Relaxed surfaces of GeSn3O8 (Cmmm)

Miller indices refer to the conventional cell with roughly a = 6.6 Å, b = 6.6 Å, c = 6.2 Å. A slab's termination, or an adsorbate's site, needn't be the most stable one. Unless it was free, the lattice is the bulk crystal's, which may come from another functional.

A (221) slab (5 Ge, 40 O and 15 Sn atoms), relaxed in r2SCAN with the first 22 atoms held:
60
Lattice="4.6717 0 0 0.0203 13.3341 0 0 0 25.2773" pbc="T T F"
Ge 4.672 5.849 10.661
O 1.429 2.422 10.911
O 3.79 4.175 10.972
Sn 2.326 0.605 11.193
O 0.881 10.639 11.516
O 3.317 12.174 11.574
Sn 4.672 8.773 11.755
O 1.355 5.372 11.936
O 3.79 6.908 11.994
Sn 2.326 3.607 12.316
O 0.861 0.037 12.538
O 3.223 1.79 12.599
Ge 4.672 11.697 12.849
O 1.429 8.27 13.099
O 3.79 10.024 13.16
Sn 2.326 6.453 13.381
O 0.861 3.153 13.703
O 3.296 4.689 13.762
Sn 4.651 1.288 13.943
O 1.355 11.221 14.123
O 3.79 12.756 14.182
Sn 2.326 9.456 14.504
O 0.61 12.357 7.079
O 3.591 8.97 7.346
O 1.73 6.821 7.427
Sn 4.551 10.604 7.595
O 3.374 3.543 7.976
O 0.79 1.61 8.104
Sn 2.44 5.18 8.189
Ge 0.137 0.037 8.574
O 1.367 9.935 8.745
Sn 2.38 8.127 8.833
O 3.62 11.846 8.835
O 0.896 4.748 9.365
O 3.467 6.414 9.379
Sn 4.635 2.879 9.452
O 3.697 1.059 9.766
O 1.314 12.797 9.84
Sn 2.338 11.057 10.197
O 0.955 7.533 10.327
O 3.3 9.275 10.315
O 0.903 5.853 14.837
O 3.256 7.621 14.834
Ge 4.631 4.207 14.979
O 3.677 2.574 15.28
O 1.294 0.799 15.381
Sn 2.243 12.328 15.708
O 0.937 8.871 15.784
O 3.307 10.571 15.883
O 1.128 3.574 16.306
Sn 4.641 7.123 16.316
O 3.721 5.261 16.386
Sn 2.41 1.923 16.7
Ge 0.025 10.005 16.865
O 3.118 0.144 17.089
O 0.972 11.409 17.112
Sn 2.126 4.811 17.496
O 4.01 8.59 17.649
O 1.254 6.48 17.774
O 2.779 3.135 18.273
